Relaxed structures from a DFT study of a Si dangling bond (backed by two O and one Si) near the interface of SiO2 on Si0.75Ge0.25(110) strained to Si

They can include metastable forms and reference structures, such as a clean host or a free molecule. Learned potentials proposed many of the starting structures, and made any amorphous part.

A reaction's end (Ge24H6O73Si128, charge +1, net moment 1 μB), relaxed in HSE06:
231
Lattice="10.8886 0 0 0 11.5491 0 -0.1192 0.8476 31.2664" pbc="T T T"
Si 1.503 0.326 0.639
Si 1.517 4.1 0.558
Si 7.969 6.083 0.639
Si 7.938 2.171 0.651
Si 2.867 6.045 0.682
Si 1.471 7.907 0.666
Si 2.733 9.887 0.724
Si 2.906 2.208 0.788
Si 6.687 4.142 0.85
Si 8.07 9.943 0.811
Si 6.636 0.227 0.867
Si 6.715 8.039 0.852
Si 0.005 0.308 2.514
Si 9.501 2.208 2.466
Si 0.021 4.126 2.461
Si 9.498 6.027 2.468
Ge 0.015 7.955 2.577
Si 9.544 9.931 2.62
Si 4.03 6.051 2.716
Si 3.993 9.911 2.707
Si 5.35 0.252 2.794
Si 4.053 2.185 2.798
Ge 5.405 4.129 2.822
Ge 5.395 7.998 2.803
Si 1.236 0.272 4.545
Si 8.161 2.196 4.466
Si 1.286 4.165 4.49
Si 8.203 6.046 4.491
Si 6.788 0.293 4.621
Ge 2.61 2.202 4.647
Si 2.668 6.05 4.603
Si 1.301 7.945 4.612
Ge 2.643 9.905 4.642
Ge 8.186 9.907 4.599
Si 6.863 4.133 4.665
Si 6.829 7.946 4.675
Si 10.847 0.244 6.507
Ge 9.467 2.17 6.477
Ge -0.022 4.152 6.492
Si 4.084 6.043 6.497
Si 9.498 6.091 6.457
Si 10.861 7.982 6.544
Si 5.459 0.259 6.558
Ge 4.077 2.209 6.586
Si 5.47 4.146 6.552
Si 5.433 7.972 6.568
Si 4.086 9.9 6.562
Si 9.511 9.889 6.576
Ge 8.118 6.063 8.407
Ge 1.346 0.266 8.462
Si 6.791 0.266 8.484
Si 2.699 2.221 8.523
Si 8.123 2.189 8.461
Si 1.335 4.106 8.476
Si 6.773 4.1 8.485
Ge 2.715 6.05 8.463
Si 1.339 7.998 8.462
Si 6.745 8.008 8.52
Si 2.739 9.873 8.494
Si 8.142 9.898 8.489
Si 9.488 2.185 10.383
Si -0.013 4.082 10.403
Ge 5.41 4.121 10.447
Si 4.076 6.086 10.418
Ge 9.547 6.061 10.373
Si 0.015 8.021 10.408
Si 9.512 9.9 10.399
Si -0.038 11.818 10.424
Ge 5.4 11.813 10.435
Si 4.005 2.2 10.454
Si 5.426 7.986 10.472
Si 4.033 9.859 10.461
Si 8.13 2.189 12.305
Si 1.318 4.097 12.345
Ge 8.127 6.048 12.349
Ge 2.673 6.064 12.34
Si 1.34 11.801 12.341
Si 2.672 2.18 12.379
Si 6.779 4.087 12.396
Si 1.306 8.021 12.377
Si 6.742 7.992 12.425
Si 2.704 9.899 12.406
Ge 8.156 9.9 12.369
Si 6.771 11.835 12.39
Ge 9.515 2.212 14.239
Si 4.051 2.162 14.28
Si 0.006 4.145 14.292
Si 5.413 4.059 14.305
Ge 4.107 6.066 14.314
Si 9.527 6.052 14.267
Si -0.055 7.981 14.302
Ge 0.015 11.779 14.333
Si 5.422 11.822 14.315
Si 5.43 8.039 14.386
Si 4.032 9.92 14.373
Si 9.476 9.872 14.361
Si 1.471 4.095 16.142
Ge 8.002 6.041 16.1
Si 2.786 2.16 16.24
Ge 8.193 2.187 16.258
Si 6.699 4.057 16.254
Si 2.754 6.02 16.262
Ge 1.328 7.954 16.265
Si 8.088 9.908 16.258
Si 1.363 11.849 16.311
Si 6.741 11.815 16.261
Si 6.676 8.035 16.399
Si 2.719 9.924 16.366
Si 9.397 5.732 17.956
Si 0.247 4.195 18.088
H 9.483 7.368 18.081
Si 4.094 2.161 18.202
Si 9.658 2.355 18.169
Si 5.424 4.079 18.241
Si 4.042 5.98 18.215
Si -0.066 8.197 18.244
Si 9.418 10.101 18.167
Si 5.436 11.782 18.22
Si 0.013 11.89 18.25
Si 5.284 7.941 18.385
Si 3.979 9.959 18.39
O 8.539 5.418 19.293
H 3.159 2.16 19.364
O 8.631 2.707 19.403
O 1.024 4.378 19.526
O 6.423 11.728 19.532
O 6.358 4.027 19.606
O 3.099 5.984 19.561
O 8.553 10.165 19.56
O 0.863 11.627 19.629
O 6.098 7.681 19.806
O 3.072 10.235 19.75
Si 7.928 4.058 19.956
Si 1.929 5.356 20.462
Si 7.427 10.887 20.473
Si 0.259 7.931 20.563
Si 1.752 10.676 20.595
O 1.045 6.593 21.024
O 1.004 9.293 21.007
Si 6.121 8.201 21.338
O 6.673 9.719 21.288
O 8.286 4.135 21.492
O 8.072 11.928 21.515
O 2.512 4.534 21.697
O 4.644 8.238 22.007
O 1.961 11.478 21.958
O 7.006 7.228 22.294
O 3.087 2.117 22.576
O 4.958 3.983 22.585
Si 3.367 3.696 22.76
Si 7.707 0.849 23.022
O 6.623 2.034 23.029
Si 8.734 4.618 22.951
O 9.198 6.18 22.982
Si 2.084 0.998 23.169
O 9.966 3.729 23.457
Si 8.119 7.289 23.491
O 0.71 1.706 23.637
Si 6.092 3.434 23.619
Si 4.463 8.356 23.617
O 8.437 8.88 23.652
O 9.046 1.282 23.778
O 7.37 4.409 23.811
O 7.026 11.167 23.775
O 3.243 9.322 23.981
Si 10.215 2.303 24.191
O 4.111 6.888 24.218
O 5.853 8.917 24.24
O 2.948 4.056 24.285
Si 7.249 9.722 24.413
O 2.693 11.799 24.466
O 0.815 10.087 24.818
O 7.866 6.857 25.046
H 0.377 9.251 24.975
Si 2.408 10.287 24.981
O 5.356 3.294 25.058
Si 3.909 3.815 25.579
O 10.126 2.55 25.791
Si 3.618 6.718 25.757
O 2.017 6.97 25.872
O 7.613 9.943 25.966
O 10.309 7.164 26.144
O 9.084 4.893 26.34
O 4.02 5.255 26.312
Si 8.83 6.486 26.299
H 6.695 0.726 26.48
O 3.275 2.703 26.538
O 2.887 10.035 26.509
O 4.388 7.864 26.577
Si 9.475 3.455 26.968
Si 0.822 7.047 26.955
Si 6.79 10.909 26.993
O 5.329 10.291 27.18
Si 4.096 9.289 27.287
O 8.146 2.817 27.644
O 8.143 7.045 27.642
O 1.395 1.321 27.818
O 0.898 5.782 27.922
O 1.019 8.328 27.901
Si 2.667 2.297 27.966
O 10.497 3.607 28.212
O 7.504 10.898 28.438
O 9.888 12.043 28.573
O 2.19 3.646 28.727
O 9.7 9.447 28.732
Si 0.809 4.475 28.841
O 3.881 8.898 28.843
O 3.763 1.509 28.856
O 7.392 4.966 28.938
Si 7.469 3.37 29.01
Si 7.434 6.561 29.005
Si 0.559 12.136 28.985
O 5.949 2.856 29.1
O 5.929 7.154 29.092
Si 0.372 9.201 29.078
O 1.13 10.629 29.15
Si 8.948 10.83 29.106
Si 4.816 2.083 29.936
Si 4.776 7.998 29.856
O 8.32 2.934 30.33
O 8.32 6.99 30.304
O 0.679 1.337 30.415
O 0.564 4.864 30.389
O 0.495 8.528 30.537
O 3.784 6.998 30.658
O 8.85 10.919 30.708
O 5.524 0.924 30.806
O 4.004 3.063 30.933
O 5.521 9.003 30.874
H 3.567 10.751 30.859
H 5.59 5.033 31.003
